Relaxed structures from a DFT study of one V atom on free-standing monolayer 1H-MoS2 with one S vacancy in the upper face

They can include metastable forms and reference structures, such as a clean host or a free molecule. Learned potentials proposed many of the starting structures, and made any amorphous part.

A slab (Mo27S53V, net moment 3 μB), relaxed in r2SCAN+rVV10:
81
Lattice="14.2758 8.2421 0 -14.2758 8.2421 0 0 0 17" pbc="T T F"
S -0.005 0.002 6.747
S 1.571 2.822 6.826
S -11.042 8.219 6.82
S -1.66 13.712 6.826
S 1.637 13.696 6.82
S -4.762 2.749 6.949
S 4.755 2.749 6.928
S -1.6 2.753 6.89
S -9.482 5.474 6.914
S -0.016 5.529 6.925
S 3.167 5.512 6.939
S 9.478 5.49 6.925
S -7.93 8.25 6.947
S 11.09 8.25 6.889
S -3.191 10.985 6.939
S -0.005 10.991 6.928
S 3.166 10.984 6.946
S -6.336 5.493 6.957
S -3.18 5.494 6.954
S 6.327 5.498 6.952
S -4.766 8.242 6.964
S 4.754 8.248 6.964
S 7.927 8.248 6.953
S -1.598 8.255 6.953
S 1.582 8.256 6.951
S -6.36 10.985 6.951
S 6.35 10.982 6.957
Mo -12.686 9.145 8.272
Mo 0.011 14.654 8.271
Mo -0.017 3.661 8.437
Mo -11.107 6.413 8.41
Mo 11.094 6.426 8.437
Mo 12.752 9.12 8.396
Mo -3.163 3.645 8.493
Mo -6.343 3.662 8.514
Mo 3.15 3.653 8.461
Mo 6.328 3.661 8.503
Mo -7.936 6.413 8.497
Mo -4.758 6.408 8.519
Mo -1.593 6.417 8.502
Mo 1.575 6.416 8.496
Mo 4.744 6.41 8.512
Mo 7.921 6.412 8.502
Mo -9.552 9.157 8.473
Mo -6.358 9.161 8.515
Mo -3.18 9.17 8.513
Mo -0.008 9.173 8.503
Mo 3.163 9.167 8.515
Mo 6.346 9.158 8.518
Mo 9.537 9.157 8.493
Mo -4.77 11.911 8.496
Mo -1.589 11.93 8.462
Mo 1.569 11.935 8.473
Mo 4.753 11.908 8.497
S 1.518 2.644 9.949
S -1.533 13.849 9.95
S -1.528 2.663 10.006
S 4.719 2.74 10.035
S -9.552 5.514 10.021
S -0.007 5.47 10.032
S 3.146 5.468 10.046
S 9.533 5.512 10.032
S -11.253 8.221 9.993
S 11.204 8.233 10.006
S -3.163 11.025 10.046
S -0.014 11.027 10.035
S 3.146 11.022 10.05
S 1.53 13.876 9.992
S -4.741 2.736 10.058
S -6.354 5.497 10.067
S -3.161 5.475 10.062
S 6.334 5.493 10.063
S -7.972 8.248 10.05
S -4.764 8.248 10.071
S 1.573 8.246 10.063
S 4.75 8.243 10.071
S 7.952 8.242 10.062
S -1.59 8.251 10.063
S -6.355 10.998 10.063
S 6.337 10.995 10.067
V 0.427 16.234 10.253

A slab (Mo27S53V, net moment 3 μB), relaxed in r2SCAN+rVV10:
81
Lattice="14.2758 8.2421 0 -14.2758 8.2421 0 0 0 17" pbc="T T F"
S -0.001 0.016 6.748
S -1.598 2.833 6.821
S 1.595 2.834 6.819
S -11.047 8.213 6.825
S 11.046 8.214 6.827
S -4.759 2.766 6.927
S 4.757 2.766 6.927
S -9.495 5.486 6.923
S -6.335 5.507 6.95
S -3.181 5.514 6.946
S 3.179 5.514 6.945
S 6.333 5.507 6.949
S 9.493 5.486 6.924
S -0.001 5.557 6.914
S -7.919 8.251 6.937
S 7.917 8.251 6.937
S -0.001 11.008 6.949
S -1.586 13.745 6.89
S 1.584 13.744 6.89
S -4.756 8.258 6.963
S -1.591 8.273 6.956
S 1.588 8.273 6.956
S 4.754 8.258 6.962
S -6.351 10.995 6.951
S -3.169 11.006 6.953
S 3.167 11.006 6.953
S 6.349 10.995 6.951
Mo -1.578 0.947 8.273
Mo 1.577 0.948 8.27
Mo -0.001 3.68 8.41
Mo -11.113 6.418 8.436
Mo 11.111 6.419 8.437
Mo 0 14.748 8.396
Mo -6.336 3.672 8.502
Mo -3.156 3.656 8.473
Mo 3.154 3.656 8.472
Mo 6.334 3.672 8.502
Mo -7.932 6.42 8.494
Mo -4.756 6.421 8.514
Mo -1.587 6.427 8.497
Mo 1.585 6.427 8.496
Mo 4.754 6.421 8.513
Mo 7.93 6.42 8.494
Mo -9.538 9.166 8.459
Mo -6.353 9.168 8.511
Mo -3.172 9.181 8.518
Mo -0.001 9.183 8.513
Mo 3.17 9.181 8.517
Mo 6.35 9.168 8.511
Mo 9.535 9.166 8.46
Mo -4.763 11.919 8.501
Mo -1.577 11.945 8.493
Mo 1.574 11.945 8.493
Mo 4.761 11.919 8.501
S -11.226 8.256 9.948
S 11.222 8.256 9.949
S -1.494 2.65 9.994
S -4.734 2.739 10.034
S 1.492 2.651 9.993
S 4.732 2.739 10.034
S -9.542 5.523 10.031
S -3.158 5.479 10.05
S -0.001 5.477 10.021
S 3.156 5.479 10.049
S 9.539 5.523 10.031
S -7.968 8.255 10.044
S 7.965 8.255 10.044
S -1.545 13.852 10.006
S 1.543 13.851 10.006
S -6.349 5.504 10.061
S 6.346 5.504 10.061
S -4.762 8.257 10.07
S -1.585 8.255 10.067
S 1.583 8.255 10.066
S 4.76 8.257 10.07
S -6.353 11.004 10.061
S -3.163 11.031 10.061
S -0.001 11.032 10.058
S 3.161 11.031 10.061
S 6.35 11.004 10.061
V 0.005 0.524 10.252

A slab (Mo27S53V, net moment 3 μB), relaxed in r2SCAN+rVV10:
81
Lattice="14.2758 8.2421 0 -14.2758 8.2421 0 0 0 17" pbc="T T F"
V -0.005 14.601 6.189
S -1.679 13.691 7.541
S 1.677 13.693 7.536
S -0.001 0.011 7.584
S -1.615 2.758 7.614
S 1.613 2.753 7.618
S -11.077 8.27 7.617
S 11.074 8.267 7.614
S -4.769 2.757 7.684
S 4.767 2.757 7.687
S -9.481 5.496 7.667
S -6.335 5.497 7.697
S -3.179 5.497 7.686
S -0.001 5.501 7.665
S 3.177 5.495 7.687
S 6.333 5.495 7.698
S 9.479 5.495 7.668
S -7.92 8.249 7.689
S -4.765 8.238 7.7
S -1.595 8.236 7.682
S 1.593 8.236 7.681
S 4.762 8.236 7.7
S 7.918 8.247 7.687
S -6.352 10.988 7.696
S -3.194 10.968 7.673
S -0.002 10.971 7.651
S 3.191 10.968 7.671
S 6.35 10.988 7.694
Mo -1.562 0.916 9.115
Mo 1.558 0.908 9.121
Mo 0.002 14.643 9.087
Mo -0.001 3.634 9.183
Mo -3.163 3.653 9.226
Mo 3.161 3.652 9.229
Mo -11.103 6.441 9.174
Mo -7.927 6.416 9.243
Mo -1.585 6.403 9.234
Mo 1.583 6.403 9.235
Mo 7.924 6.416 9.243
Mo 11.101 6.44 9.174
Mo -9.527 9.163 9.225
Mo -3.173 9.157 9.245
Mo -0.001 9.158 9.224
Mo 3.171 9.157 9.244
Mo 9.524 9.163 9.222
Mo -4.757 11.912 9.234
Mo -1.585 11.908 9.19
Mo 1.583 11.909 9.188
Mo 4.754 11.912 9.232
Mo -6.343 3.666 9.251
Mo 6.341 3.666 9.254
Mo -4.754 6.407 9.256
Mo 4.751 6.407 9.257
Mo -6.347 9.16 9.256
Mo 6.345 9.16 9.255
S -1.534 2.669 10.742
S 1.53 2.667 10.743
S -11.199 8.247 10.735
S 11.197 8.251 10.731
S -1.544 13.817 10.697
S 1.544 13.817 10.698
S -4.741 2.74 10.793
S 4.739 2.739 10.796
S -9.548 5.52 10.771
S -6.347 5.497 10.81
S -3.155 5.475 10.799
S -0.001 5.454 10.769
S 3.153 5.475 10.8
S 6.345 5.498 10.811
S 9.547 5.521 10.771
S -7.953 8.247 10.802
S -4.754 8.245 10.811
S -1.578 8.24 10.791
S 1.576 8.241 10.791
S 4.753 8.245 10.81
S 7.951 8.248 10.8
S -6.337 11 10.806
S -3.151 11.013 10.781
S 0 11.015 10.758
S 3.149 11.013 10.779
S 6.335 11 10.803

A slab (Mo27S53V, net moment 3 μB), relaxed in r2SCAN+rVV10:
81
Lattice="14.2758 8.2421 0 -14.2758 8.2421 0 0 0 17" pbc="T T F"
V 12.687 7.326 6.335
S 10.962 8.349 7.347
S -1.563 13.563 7.348
S 0.113 0.067 7.391
S -1.598 2.805 7.423
S 1.628 2.823 7.426
S 9.462 5.463 7.449
S -11.018 8.241 7.426
S 1.629 13.698 7.423
S -4.795 2.791 7.519
S 4.775 2.757 7.51
S -9.49 5.482 7.514
S -6.343 5.499 7.549
S -3.179 5.504 7.537
S 0.003 5.525 7.515
S 3.179 5.521 7.528
S 6.321 5.499 7.519
S -7.905 8.235 7.527
S -1.586 8.23 7.547
S 1.591 8.242 7.55
S 7.873 8.261 7.508
S -3.185 10.931 7.508
S 0.02 10.937 7.52
S -6.353 10.967 7.519
S 3.177 10.98 7.537
S 6.334 10.996 7.547
S -4.757 8.222 7.551
S 4.742 8.254 7.551
Mo 1.644 0.949 8.891
Mo 11.103 6.411 8.914
Mo 12.685 9.142 8.862
Mo -0.014 14.659 8.863
Mo 0.005 3.65 9.011
Mo -11.113 6.422 9.011
Mo 7.926 6.415 9.046
Mo 9.484 9.176 9.04
Mo -4.757 11.899 9.046
Mo -1.587 11.868 9.04
Mo -3.164 3.649 9.056
Mo -6.354 3.671 9.102
Mo 3.176 3.67 9.053
Mo 6.348 3.665 9.073
Mo -7.933 6.415 9.092
Mo -4.757 6.4 9.111
Mo -1.584 6.4 9.094
Mo 1.589 6.407 9.093
Mo 4.755 6.416 9.097
Mo -3.174 9.144 9.1
Mo 0.002 9.147 9.102
Mo -9.509 9.157 9.053
Mo -6.342 9.153 9.096
Mo 3.164 9.166 9.111
Mo 6.331 9.164 9.1
Mo 1.578 11.921 9.057
Mo 4.75 11.913 9.094
S -1.529 2.62 10.536
S 9.568 5.524 10.546
S 11.191 8.216 10.477
S -1.565 13.828 10.476
S 1.505 13.851 10.536
S 1.555 2.67 10.555
S 4.75 2.742 10.618
S 0.003 5.443 10.621
S -9.561 5.524 10.62
S -3.156 5.454 10.648
S 3.17 5.474 10.644
S 6.364 5.498 10.63
S 7.949 8.234 10.626
S -11.186 8.254 10.555
S -7.95 8.25 10.644
S -6.332 11.005 10.63
S -3.17 11.01 10.625
S -0.006 11.013 10.628
S 3.145 11.024 10.648
S 9.534 10.973 10.627
S -6.355 5.496 10.664
S -4.759 8.237 10.664
S -1.586 8.229 10.66
S 1.582 8.233 10.665
S 4.754 8.244 10.664
S 6.333 10.997 10.66

A slab (Mo27S53V, net moment 1 μB), relaxed in r2SCAN+rVV10:
81
Lattice="14.2758 8.2421 0 -14.2758 8.2421 0 0 0 17" pbc="T T F"
V 0.009 1.944 6.167
S 1.675 2.717 7.609
S -1.691 2.78 7.554
S -11.085 8.244 7.641
S 11.056 8.234 7.618
S 14.264 8.24 7.574
S -1.595 13.714 7.622
S 1.615 13.687 7.6
S -6.354 5.503 7.708
S -3.206 5.524 7.683
S 0 5.504 7.651
S 3.196 5.499 7.695
S 6.35 5.491 7.719
S 9.506 5.487 7.692
S -7.932 8.249 7.713
S -1.596 8.249 7.69
S 1.593 8.24 7.692
S 4.765 8.236 7.715
S 7.919 8.238 7.703
S -4.772 8.255 7.715
S -9.487 10.99 7.711
S -6.345 10.989 7.721
S -3.18 10.986 7.695
S 0 10.976 7.678
S 3.183 10.969 7.691
S 6.34 10.98 7.707
S 9.474 10.997 7.689
S 4.779 13.723 7.682
Mo -1.593 0.94 9.092
Mo 0.06 14.658 9.086
Mo -0.011 3.626 9.159
Mo -3.2 3.677 9.22
Mo 3.189 3.658 9.242
Mo -1.594 6.404 9.228
Mo 1.587 6.397 9.233
Mo 11.124 6.426 9.2
Mo -12.721 9.092 9.154
Mo 0 9.153 9.242
Mo 9.524 9.16 9.232
Mo -1.576 11.916 9.221
Mo 1.588 11.907 9.221
Mo 3.157 14.649 9.194
Mo -7.941 6.413 9.261
Mo -4.768 6.42 9.263
Mo 4.76 6.406 9.271
Mo 7.94 6.412 9.264
Mo -9.538 9.154 9.253
Mo -6.353 9.162 9.278
Mo -3.172 9.164 9.261
Mo 3.171 9.152 9.26
Mo 6.347 9.155 9.271
Mo -7.925 11.904 9.278
Mo -4.75 11.91 9.262
Mo 4.753 11.9 9.252
Mo 7.918 11.908 9.261
S -1.558 2.69 10.713
S 1.527 2.664 10.72
S -0.007 5.433 10.748
S 11.207 8.261 10.735
S -1.502 13.825 10.717
S 1.549 13.803 10.742
S -4.749 2.747 10.798
S 4.742 2.74 10.82
S -6.354 5.498 10.821
S -3.167 5.484 10.798
S 3.156 5.476 10.809
S 6.353 5.499 10.83
S -11.207 8.213 10.767
S -7.96 8.241 10.823
S -4.756 8.248 10.826
S -1.58 8.227 10.8
S 1.577 8.224 10.802
S 4.755 8.24 10.826
S 7.959 8.247 10.816
S -6.333 10.997 10.833
S -3.146 11.012 10.808
S 0.002 11.003 10.785
S 3.155 11 10.804
S 6.336 10.993 10.821
S 4.723 13.746 10.79
S -4.714 13.759 10.796

A slab (Mo27S53V, net moment 3 μB), relaxed in r2SCAN+rVV10:
81
Lattice="14.2758 8.2421 0 -14.2758 8.2421 0 0 0 17" pbc="T T F"
S -1.594 3.047 6.759
S 1.841 13.581 6.759
S 9.344 5.395 6.945
S 1.585 2.725 6.977
S 4.727 2.73 7.032
S -4.764 2.759 6.976
S -9.423 5.462 6.963
S -6.326 5.509 6.987
S 3.161 5.472 7.013
S 6.29 5.458 7.037
S -3.201 5.617 6.957
S 0.019 5.593 6.963
S -7.957 8.244 7.013
S 4.787 8.193 7.011
S 7.936 8.216 7.023
S 11.09 8.217 7.002
S 14.261 8.234 6.961
S -11.124 8.253 6.977
S -4.787 8.292 7.011
S -1.6 8.296 6.99
S 1.607 8.252 6.987
S 3.263 10.904 6.957
S -6.405 10.961 7.037
S -3.193 11.007 7.023
S 0.007 10.979 6.975
S 6.384 10.952 6.99
S -1.615 13.739 7.002
Mo -1.647 1.399 8.375
Mo 0.388 14.36 8.374
Mo 1.518 0.876 8.505
Mo -6.326 3.67 8.54
Mo -0.011 3.746 8.484
Mo -3.187 3.785 8.488
Mo -7.906 6.4 8.55
Mo 1.589 6.438 8.55
Mo -1.592 6.468 8.531
V 12.77 7.374 8.529
Mo 0.015 9.172 8.54
Mo 9.52 9.177 8.549
Mo 1.684 11.832 8.488
Mo -1.568 11.899 8.549
Mo 4.805 11.873 8.53
Mo 3.238 14.602 8.483
Mo 3.129 3.639 8.572
Mo 6.296 3.635 8.601
Mo 10.776 6.222 8.579
Mo 4.729 6.381 8.586
Mo 7.871 6.37 8.594
Mo -4.768 6.461 8.55
Mo -9.56 9.133 8.572
Mo -6.386 9.147 8.586
Mo 3.211 9.126 8.55
Mo 6.361 9.132 8.569
Mo -3.187 9.186 8.569
Mo -4.824 11.874 8.594
S 1.483 2.682 10.071
S 4.696 2.712 10.142
S -4.726 2.782 10.079
S -1.586 2.926 10.099
S -6.327 5.497 10.107
S -0.002 5.54 10.082
S 3.125 5.473 10.131
S -3.179 5.564 10.091
S -11.212 8.186 10.07
S -7.974 8.212 10.131
S 4.771 8.221 10.131
S 7.959 8.247 10.125
S -4.771 8.264 10.131
S -1.578 8.273 10.104
S 1.596 8.257 10.107
S 11.233 8.287 10.054
S -3.155 11.012 10.125
S 0.046 11.001 10.079
S 3.228 10.95 10.09
S 6.375 10.982 10.104
S 1.741 13.648 10.099
S 4.796 13.713 10.082
S -1.483 13.828 10.054
S 9.368 5.409 10.241
S 6.282 5.47 10.158
S -6.398 10.948 10.158

A slab (Mo27S53V, net moment 3 μB), relaxed in r2SCAN+rVV10:
81
Lattice="14.2758 8.2421 0 -14.2758 8.2421 0 0 0 17" pbc="T T F"
S -2.096 13.296 6.54
S 11.188 8.19 6.937
S 0.164 0.253 7.045
S 9.273 5.384 7.008
S -4.75 2.746 7.099
S -1.576 2.815 7.053
S 1.658 2.888 7.08
S 7.902 8.23 7.086
S 4.74 8.257 7.145
S -3.287 10.818 7.099
S 0.034 10.938 7.079
S 6.331 10.998 7.141
S 4.755 2.745 7.203
S -9.502 5.496 7.162
S -6.341 5.485 7.17
S -3.179 5.492 7.16
S 0.001 5.523 7.154
S 3.17 5.541 7.164
S 6.262 5.47 7.154
S -7.935 8.228 7.21
S -4.797 8.189 7.189
S -1.61 8.21 7.159
S 1.584 8.243 7.154
S -11.001 8.261 7.168
S -6.422 10.916 7.168
S 3.141 11.03 7.16
S 1.364 13.906 7.392
V -0.945 14.855 7.557
Mo 10.904 6.295 8.429
Mo -1.505 0.978 8.519
Mo -1.633 11.817 8.507
Mo 9.557 9.116 8.585
Mo 1.71 1.082 8.651
Mo -3.152 3.632 8.673
Mo 0.017 3.666 8.672
Mo 3.186 3.729 8.731
Mo 6.324 3.658 8.742
Mo -7.918 6.384 8.746
Mo -4.758 6.373 8.742
Mo -1.592 6.395 8.72
Mo 1.582 6.43 8.723
Mo 4.737 6.439 8.723
Mo 7.873 6.392 8.658
Mo -3.206 9.102 8.726
Mo -0.019 9.154 8.692
Mo 3.165 9.179 8.707
Mo 6.349 9.157 8.676
Mo -4.82 11.863 8.656
Mo 1.531 11.884 8.727
Mo 4.752 11.915 8.717
Mo 7.945 11.876 8.689
Mo -11.022 6.394 8.766
Mo -6.357 9.121 8.762
Mo -9.502 9.162 8.774
Mo 0.618 15.36 9.226
S -1.441 13.929 9.65
S 11.202 8.135 10.036
S -1.535 2.648 10.205
S 7.988 8.24 10.186
S 9.553 10.898 10.197
S -3.161 11.019 10.184
S -0.092 11.019 10.206
S 6.358 10.968 10.247
S -4.772 13.721 10.178
S 1.583 2.791 10.274
S 4.751 2.774 10.312
S -6.327 5.433 10.287
S -3.157 5.433 10.273
S -9.471 5.467 10.314
S -0.004 5.477 10.262
S 3.165 5.546 10.298
S 6.334 5.518 10.272
S -11.167 8.239 10.308
S -7.931 8.213 10.328
S -4.76 8.202 10.313
S -1.586 8.229 10.274
S 1.57 8.27 10.265
S 4.768 8.278 10.261
S -6.345 10.982 10.284
S 3.145 10.991 10.267
S 1.704 13.677 10.46

A slab (Mo27S53V, net moment 3 μB), relaxed in r2SCAN+rVV10:
81
Lattice="14.2758 8.2421 0 -14.2758 8.2421 0 0 0 17" pbc="T T F"
S -2.099 13.54 6.7
S 2.096 13.54 6.7
S -0.001 11.026 7.024
S -1.612 2.75 7.094
S 1.61 2.75 7.094
S -9.385 5.499 7.135
S -0.001 5.486 7.135
S 9.382 5.498 7.135
S -1.597 8.237 7.122
S 1.595 8.237 7.122
S -11.055 8.284 7.076
S 11.053 8.284 7.076
S -3.27 10.921 7.1
S 3.268 10.921 7.1
V -0.001 14.11 7.058
S -0.001 16.424 7.103
S -4.762 2.765 7.165
S 4.76 2.765 7.165
S -6.31 5.495 7.18
S -3.173 5.499 7.159
S 3.17 5.499 7.159
S 6.308 5.495 7.18
S -4.775 8.227 7.172
S 4.773 8.227 7.172
S -7.908 8.251 7.167
S 7.906 8.251 7.167
S -6.387 10.98 7.163
S 6.385 10.981 7.163
Mo -1.66 11.945 8.535
Mo 1.657 11.945 8.535
Mo -11.062 6.426 8.592
Mo 11.06 6.426 8.592
Mo -12.673 9.127 8.606
Mo 12.671 9.127 8.606
Mo -0.001 9.197 8.632
Mo -0.001 3.616 8.661
Mo -6.33 3.666 8.736
Mo -3.158 3.66 8.705
Mo 3.156 3.66 8.705
Mo 6.328 3.666 8.736
Mo -7.888 6.422 8.729
Mo -4.739 6.408 8.738
Mo -1.578 6.413 8.696
Mo 1.575 6.413 8.696
Mo 4.737 6.408 8.738
Mo 7.886 6.422 8.729
Mo -9.516 9.166 8.702
Mo -6.347 9.164 8.735
Mo -3.176 9.153 8.696
Mo 3.174 9.153 8.696
Mo 6.345 9.164 8.735
Mo 9.514 9.166 8.702
Mo -4.793 11.901 8.688
Mo 4.791 11.902 8.688
Mo -0.001 15.001 9.066
S -0.001 11.104 10.09
S -1.544 2.656 10.214
S 1.542 2.656 10.215
S -9.527 5.518 10.219
S -0.001 5.457 10.232
S 9.525 5.518 10.218
S -11.164 8.213 10.195
S 11.162 8.213 10.195
S -1.55 8.277 10.229
S 1.548 8.277 10.229
S -3.143 11.027 10.199
S 3.14 11.027 10.199
S -1.656 13.766 10.191
S 1.654 13.766 10.191
S -4.732 2.744 10.276
S 4.73 2.744 10.276
S -6.324 5.497 10.3
S -3.134 5.488 10.275
S 3.132 5.488 10.275
S 6.321 5.497 10.3
S -7.943 8.255 10.287
S -4.74 8.254 10.283
S 4.737 8.254 10.283
S 7.941 8.255 10.287
S -6.344 11.001 10.284
S 6.342 11.001 10.284

A slab (Mo27S53V, net moment 5 μB), relaxed in r2SCAN+rVV10:
81
Lattice="14.2758 8.2421 0 -14.2758 8.2421 0 0 0 17" pbc="T T F"
V -1.58 15.564 6.332
S -1.59 2.801 7.427
S 1.637 2.819 7.429
S -11.01 8.239 7.431
S -14.154 8.303 7.392
S 10.976 8.349 7.352
S -1.554 13.56 7.351
S 1.639 13.696 7.427
S -4.785 2.789 7.523
S -9.481 5.481 7.519
S -3.17 5.502 7.54
S 0.012 5.522 7.518
S 3.188 5.519 7.53
S 6.33 5.497 7.522
S -7.897 8.234 7.531
S 7.884 8.259 7.511
S -3.176 10.929 7.511
S 0.029 10.935 7.522
S -9.492 10.997 7.514
S -6.345 10.965 7.522
S 3.186 10.978 7.54
S -4.805 13.704 7.452
S -6.334 5.497 7.553
S -4.748 8.22 7.554
S -1.577 8.228 7.55
S 1.6 8.24 7.553
S 4.752 8.252 7.554
S 6.344 10.995 7.551
Mo 12.7 9.14 8.869
Mo -12.626 9.19 8.896
Mo -3.162 14.651 8.916
Mo -0.008 14.656 8.867
Mo 0.014 3.647 9.014
Mo -11.104 6.421 9.015
Mo 7.935 6.414 9.049
Mo 9.494 9.174 9.044
Mo -4.748 11.897 9.049
Mo -1.578 11.866 9.043
Mo -3.154 3.646 9.06
Mo -6.345 3.669 9.106
Mo 3.184 3.669 9.057
Mo -7.924 6.413 9.097
Mo -4.747 6.398 9.115
Mo -1.575 6.397 9.097
Mo 1.598 6.405 9.096
Mo 4.764 6.414 9.1
Mo -3.165 9.142 9.104
Mo 0.011 9.145 9.105
Mo -9.501 9.156 9.057
Mo -6.333 9.151 9.1
Mo 3.173 9.164 9.114
Mo 6.341 9.162 9.104
Mo -7.919 11.906 9.076
Mo 1.587 11.919 9.06
Mo 4.759 11.911 9.098
S -1.519 2.618 10.54
S 11.202 8.214 10.479
S -4.699 13.765 10.549
S -1.557 13.824 10.481
S 1.513 13.849 10.539
S 1.564 2.669 10.559
S 0.012 5.441 10.623
S -9.552 5.522 10.624
S 3.179 5.473 10.647
S 6.373 5.496 10.633
S -7.941 8.248 10.648
S 7.959 8.232 10.629
S -11.177 8.253 10.558
S -9.517 10.983 10.621
S -6.323 11.003 10.633
S -3.161 11.008 10.629
S 0.003 11.011 10.631
S 9.544 10.971 10.632
S -6.346 5.494 10.668
S -3.147 5.452 10.651
S -4.75 8.235 10.667
S -1.577 8.227 10.663
S 1.591 8.231 10.667
S 4.763 8.243 10.667
S 3.154 11.022 10.651
S 6.342 10.995 10.664

A slab (Mo27S53V, net moment 1 μB), relaxed in r2SCAN+rVV10:
81
Lattice="14.2758 8.2421 0 -14.2758 8.2421 0 0 0 17" pbc="T T F"
V 0.009 14.574 6.193
S -1.686 13.719 7.542
S 1.695 13.697 7.539
S -0.014 0.028 7.554
S 1.605 2.741 7.624
S -1.62 2.782 7.593
S -11.075 8.27 7.609
S 11.042 8.26 7.589
S 0.001 10.986 7.644
S -4.775 2.767 7.667
S 4.763 2.759 7.684
S -9.468 5.496 7.657
S -6.332 5.507 7.687
S -3.18 5.514 7.673
S -0.001 5.504 7.659
S 3.171 5.492 7.684
S 6.328 5.496 7.695
S 9.473 5.499 7.66
S -1.593 8.249 7.676
S 1.591 8.24 7.677
S 4.757 8.235 7.694
S 7.907 8.249 7.678
S -7.919 8.257 7.685
S -4.762 8.253 7.695
S -6.353 10.997 7.693
S -3.19 10.985 7.669
S 3.195 10.969 7.666
S 6.35 10.99 7.684
Mo -1.603 0.924 9.075
Mo -12.713 9.104 9.123
Mo 0.062 14.676 9.076
Mo -0.008 3.634 9.175
Mo 3.158 3.648 9.226
Mo -6.344 3.673 9.238
Mo -3.169 3.667 9.208
Mo -11.086 6.436 9.168
Mo -7.92 6.422 9.236
Mo -4.751 6.42 9.247
Mo -1.585 6.412 9.226
Mo 1.579 6.406 9.23
Mo 7.92 6.419 9.238
Mo 11.083 6.454 9.169
Mo -9.528 9.164 9.224
Mo -3.17 9.172 9.239
Mo 0.001 9.169 9.218
Mo 3.171 9.16 9.239
Mo 6.341 9.163 9.247
Mo 9.515 9.171 9.206
Mo -4.758 11.923 9.231
Mo -1.577 11.928 9.182
Mo 1.591 11.916 9.185
Mo 4.761 11.914 9.225
Mo 6.338 3.668 9.252
Mo 4.746 6.407 9.253
Mo -6.346 9.169 9.252
S 1.524 2.649 10.726
S -1.551 2.669 10.718
S -11.192 8.232 10.739
S 11.185 8.267 10.719
S 1.567 13.822 10.701
S -1.52 13.852 10.668
S -4.742 2.749 10.777
S 4.736 2.741 10.795
S -9.534 5.518 10.765
S -6.341 5.503 10.8
S -3.156 5.483 10.788
S -0.005 5.455 10.762
S 3.147 5.474 10.796
S 6.341 5.501 10.807
S 9.542 5.529 10.77
S 1.574 8.246 10.786
S 4.75 8.247 10.805
S -7.95 8.251 10.797
S -4.75 8.256 10.805
S -1.576 8.25 10.784
S 7.948 8.255 10.79
S -6.337 11.007 10.803
S -3.144 11.031 10.775
S 0.001 11.028 10.752
S 3.155 11.015 10.774
S 6.34 11.003 10.795

A slab (Mo27S53V, net moment 3 μB), relaxed in r2SCAN+rVV10:
81
Lattice="14.2758 8.2421 0 -14.2758 8.2421 0 0 0 17" pbc="T T F"
S -1.883 2.917 5.881
V -0.866 2.248 7.516
S -0.017 0.03 7.795
S 1.509 2.75 7.852
S 4.752 2.758 7.922
S -6.321 5.482 7.934
S 6.348 5.505 7.945
S 9.522 5.503 7.939
S -7.926 8.242 7.92
S -4.738 8.222 7.949
S -11.113 8.264 7.864
S -6.336 10.984 7.936
S 3.169 10.986 7.944
S 6.367 10.983 7.945
S -1.586 13.731 7.91
S 1.548 13.732 7.887
S 4.762 13.73 7.911
S -4.684 2.732 7.959
S -3.118 5.433 7.967
S -0.013 5.478 7.994
S 3.16 5.513 7.955
S -1.581 8.227 7.974
S 1.582 8.235 7.972
S 4.761 8.246 7.96
S 7.953 8.254 7.961
S 11.151 8.303 7.976
S -3.162 10.984 7.951
S -0.003 10.979 7.953
Mo 1.539 0.897 9.382
Mo -11.137 6.43 9.429
Mo -0.019 14.726 9.407
Mo -3.079 3.591 9.502
Mo -6.314 3.658 9.497
Mo 3.149 3.655 9.473
Mo -7.931 6.409 9.473
Mo -4.739 6.381 9.501
Mo -1.58 6.391 9.535
Mo 1.585 6.409 9.538
Mo 4.758 6.407 9.509
Mo 7.94 6.412 9.504
Mo 11.119 6.42 9.49
Mo -6.344 9.147 9.489
Mo -9.54 9.159 9.458
Mo -3.168 9.156 9.514
Mo 0.002 9.161 9.526
Mo 3.172 9.166 9.515
Mo 6.356 9.159 9.51
Mo 9.544 9.163 9.524
Mo -7.933 11.902 9.484
Mo -4.753 11.907 9.496
Mo -1.575 11.919 9.499
Mo 1.576 11.925 9.487
Mo 4.762 11.912 9.485
Mo 0.016 3.662 9.572
Mo 12.76 9.046 9.569
S 1.579 2.647 11.03
S 4.739 2.741 11.023
S -9.548 5.521 11.01
S -6.346 5.491 11.042
S -11.198 8.24 10.978
S -7.957 8.239 11.028
S -6.348 10.981 11.043
S 6.356 11.003 11.05
S -4.742 13.736 11.05
S -1.531 13.82 11.02
S 1.538 13.834 10.996
S -1.514 2.643 11.074
S -4.706 2.759 11.062
S -3.163 5.422 11.06
S -0.002 5.503 11.119
S 3.175 5.459 11.061
S 6.35 5.483 11.054
S -4.761 8.223 11.054
S -1.592 8.243 11.079
S 4.764 8.244 11.066
S 7.942 8.241 11.069
S 11.138 8.211 11.089
S 1.594 8.254 11.083
S -3.166 11.005 11.06
S 0.007 11.013 11.063
S 3.171 11.022 11.051
